Relaxed structures from a DFT study of gaseous SiHFClBr; name: bromochlorofluorosilane

They can include metastable forms and fragments. An ion may have rearranged or come apart. Learned potentials proposed many of the starting structures.

The neutral form of SiHFClBr (1 Br, 1 Cl, 1 F, 1 H and 1 Si atoms, singlet), relaxed in ωB97X-D3(BJ):
5
pbc="F F F"
Si 0.083 0.027 -0.103
H 1.481 0.376 -0.363
F -0.585 -0.476 -1.451
Cl -0.935 1.65 0.547
Br -0.044 -1.578 1.37

The cation of SiHFClBr (1 Br, 1 Cl, 1 F, 1 H and 1 Si atoms, charge +1, doublet), relaxed in ωB97X-D3(BJ):
5
pbc="F F F"
Si -0.151 -0.037 0.298
H -1.568 -0.23 0.573
F 0.697 0.499 1.485
Cl 0.788 -1.462 -0.801
Br 0.234 1.231 -1.554

The anion of SiHFClBr (1 Br, 1 Cl, 1 F, 1 H and 1 Si atoms, charge -1, doublet), relaxed in ωB97X-D3(BJ):
5
pbc="F F F"
Si -0.077 0.02 0.223
H 1.157 0.724 -0.232
F -0.841 -0.448 -1.14
Cl -1.305 1.866 0.565
Br 1.065 -2.161 0.584
